Relaxed crystal structures

HfSnO3 (R-3), relaxed in HSE06+D3:
{"group": "R-3", "cell": {"a": 5.368, "c": 19.892}, "sites": [["Hf", "6c", 0, 0, 0.1674], ["Sn", "6c", 0, 0, 0.3898], ["O", "18f", 0.0017, 0.3446, 0.5552]]}

HfGeO3 (R-3), relaxed in HSE06+D3:
{"group": "R-3", "cell": {"a": 5.277, "c": 18.803}, "sites": [["Hf", "6c", 0, 0, 0.1686], ["Ge", "6c", 0, 0, 0.3916], ["O", "18f", 0.0034, 0.3302, 0.5577]]}
